Relaxed surfaces of RhBi2 (P-1)

Miller indices refer to the conventional cell with roughly a = 6.7 Å, b = 7.0 Å, c = 7.0 Å, alpha = 104.7°, beta = 100.5°, gamma = 105.8°. A slab's termination, or an adsorbate's site, needn't be the most stable one. Unless it was free, the lattice is the bulk crystal's, which may come from another functional.

A (100) slab with CO added as an adsorbate (16 Bi, 1 C, 1 O and 8 Rh atoms), relaxed in RPBE with the first 12 atoms held:
26
Lattice="7.055 0 0 -1.8026 6.8525 0 0 0 24.1475" pbc="T T F"
Bi 1.597 5.137 5.718
Bi 5.153 5.502 5.8
Bi 5.117 1.704 5.874
Bi 1.629 1.813 5.999
Rh -0.345 3.562 7.102
Rh 3.56 3.578 7.113
Rh 0.036 6.387 7.74
Rh 3.184 6.375 7.722
Bi -0.135 1.281 8.852
Bi 3.429 1.384 8.98
Bi 1.595 4.459 9.035
Bi 5.146 4.817 9.116
Bi -0.21 3.938 12.552
Bi 3.34 4.301 12.63
Bi 3.305 0.516 12.682
Bi 6.87 0.623 12.813
Rh 1.752 2.38 13.94
Rh 4.894 2.369 13.919
Rh 1.373 5.178 14.555
Rh 5.279 5.192 14.565
Bi 5.107 0.09 15.661
Bi 1.618 0.201 15.787
Bi -0.223 3.251 15.864
Bi 3.335 3.617 15.947
C 0.992 6.091 20.592
O 0.197 5.489 21.145

A (100) slab with N added as an adsorbate (16 Bi, 1 N and 8 Rh atoms), relaxed in RPBE with the first 12 atoms held:
25
Lattice="7.055 0 0 -1.8026 6.8525 0 0 0 24.1475" pbc="T T F"
Bi 1.597 5.137 5.718
Bi 5.153 5.502 5.8
Bi 5.117 1.704 5.874
Bi 1.629 1.813 5.999
Rh -0.345 3.562 7.102
Rh 3.56 3.578 7.113
Rh 0.036 6.387 7.74
Rh 3.184 6.375 7.722
Bi -0.135 1.281 8.852
Bi 3.429 1.384 8.98
Bi 1.595 4.459 9.035
Bi 5.146 4.817 9.116
Bi 3.342 4.235 12.474
Bi 3.331 0.54 12.61
Bi -0.186 4.015 12.612
Bi 6.875 0.658 12.707
Rh 1.821 2.389 13.98
Rh 4.872 2.381 13.958
Rh 1.608 5.181 14.537
Rh 5.059 5.219 14.488
Bi 1.546 0.233 15.772
Bi 5.216 0.285 15.838
Bi -0.212 3.439 15.837
Bi 3.367 3.567 16.025
N 1.583 6.054 16.467

A (100) slab with N added as an adsorbate (16 Bi, 1 N and 8 Rh atoms), relaxed in RPBE with the first 12 atoms held:
25
Lattice="7.055 0 0 -1.8026 6.8525 0 0 0 24.1475" pbc="T T F"
Bi 1.597 5.137 5.718
Bi 5.153 5.502 5.8
Bi 5.117 1.704 5.874
Bi 1.629 1.813 5.999
Rh -0.345 3.562 7.102
Rh 3.56 3.578 7.113
Rh 0.036 6.387 7.74
Rh 3.184 6.375 7.722
Bi -0.135 1.281 8.852
Bi 3.429 1.384 8.98
Bi 1.595 4.459 9.035
Bi 5.146 4.817 9.116
Bi -0.249 3.594 12.355
Bi 3.321 3.72 12.468
Bi 3.245 0.019 12.726
Bi 6.845 0.122 12.661
Rh 5.026 1.905 13.836
Rh 1.587 1.987 13.759
Rh 5.238 4.749 14.374
Rh 1.233 4.668 14.572
Bi 3.243 6.435 15.515
N 1.546 1.287 15.696
Bi 3.213 3.054 15.822
Bi -0.294 2.663 15.937
Bi -0.356 6.029 16.336

A (100) slab with N added as an adsorbate (16 Bi, 1 N and 8 Rh atoms), relaxed in RPBE with the first 12 atoms held:
25
Lattice="7.055 0 0 -1.8026 6.8525 0 0 0 24.1475" pbc="T T F"
Bi 1.597 5.137 5.718
Bi 5.153 5.502 5.8
Bi 5.117 1.704 5.874
Bi 1.629 1.813 5.999
Rh -0.345 3.562 7.102
Rh 3.56 3.578 7.113
Rh 0.036 6.387 7.74
Rh 3.184 6.375 7.722
Bi -0.135 1.281 8.852
Bi 3.429 1.384 8.98
Bi 1.595 4.459 9.035
Bi 5.146 4.817 9.116
Bi 3.184 0.379 12.5
Bi -0.269 3.718 12.485
Bi 3.296 4.251 12.6
Bi 6.803 0.444 12.695
Rh 1.699 2.235 13.904
Rh 4.76 2.175 13.851
Rh 1.214 5.073 14.452
Rh 5.388 5.11 14.569
Bi 3.235 6.676 15.538
Bi -0.363 2.589 15.859
Bi 3.26 3.459 15.868
Bi 1.704 0.128 15.984
N -0.129 4.742 16.003

A (100) slab with O added as an adsorbate (16 Bi, 1 O and 8 Rh atoms), relaxed in RPBE with the first 12 atoms held:
25
Lattice="7.055 0 0 -1.8026 6.8525 0 0 0 24.1475" pbc="T T F"
Bi 1.597 5.137 5.718
Bi 5.153 5.502 5.8
Bi 5.117 1.704 5.874
Bi 1.629 1.813 5.999
Rh -0.345 3.562 7.102
Rh 3.56 3.578 7.113
Rh 0.036 6.387 7.74
Rh 3.184 6.375 7.722
Bi -0.135 1.281 8.852
Bi 3.429 1.384 8.98
Bi 1.595 4.459 9.035
Bi 5.146 4.817 9.116
Bi 3.429 3.832 12.319
Bi 3.484 0.25 12.675
Bi -0.126 3.895 12.731
Bi 6.92 0.454 12.801
Rh 1.883 2.087 13.976
Rh 4.98 2.208 13.993
Rh 1.938 4.842 14.38
Rh 4.889 5.003 14.46
Bi -0.236 6.667 15.59
Bi 5.16 0.038 15.817
Bi -0.075 3.093 15.937
Bi 3.432 3.217 16.097
O 0 0.977 16.837

A (100) slab with O added as an adsorbate (16 Bi, 1 O and 8 Rh atoms), relaxed in RPBE with the first 12 atoms held:
25
Lattice="7.055 0 0 -1.8026 6.8525 0 0 0 24.1475" pbc="T T F"
Bi 1.597 5.137 5.718
Bi 5.153 5.502 5.8
Bi 5.117 1.704 5.874
Bi 1.629 1.813 5.999
Rh -0.345 3.562 7.102
Rh 3.56 3.578 7.113
Rh 0.036 6.387 7.74
Rh 3.184 6.375 7.722
Bi -0.135 1.281 8.852
Bi 3.429 1.384 8.98
Bi 1.595 4.459 9.035
Bi 5.146 4.817 9.116
Bi -0.204 3.7 12.331
Bi 6.891 0.126 12.708
Bi 3.274 0.318 12.825
Bi 3.289 3.777 12.753
Rh 5.287 1.961 13.994
Rh 1.349 2.08 14.006
Rh 5.364 4.716 14.389
Rh 1.25 4.869 14.486
Bi 3.173 6.546 15.616
Bi -0.286 6.763 15.832
Bi 3.341 2.976 15.959
Bi -0.214 3.08 16.106
O 3.411 0.86 16.855

A (100) slab (16 Bi and 8 Rh atoms), relaxed in RPBE with the first 12 atoms held:
24
Lattice="7.055 0 0 -1.8026 6.8525 0 0 0 24.1475" pbc="T T F"
Bi 1.597 5.137 5.718
Bi 5.153 5.502 5.8
Bi 5.117 1.704 5.874
Bi 1.629 1.813 5.999
Rh -0.345 3.562 7.102
Rh 3.56 3.578 7.113
Rh 0.036 6.387 7.74
Rh 3.184 6.375 7.722
Bi -0.135 1.281 8.852
Bi 3.429 1.384 8.98
Bi 1.595 4.459 9.035
Bi 5.146 4.817 9.116
Bi 3.293 4.185 12.471
Bi 3.306 0.569 12.732
Bi -0.237 4.137 12.71
Bi 6.815 0.708 12.863
Rh 1.724 2.443 13.996
Rh 4.871 2.454 14
Rh 1.704 5.225 14.583
Rh 4.852 5.239 14.581
Bi 1.563 0.127 15.685
Bi 5.07 0.268 15.829
Bi -0.245 3.533 15.875
Bi 3.282 3.49 16.113
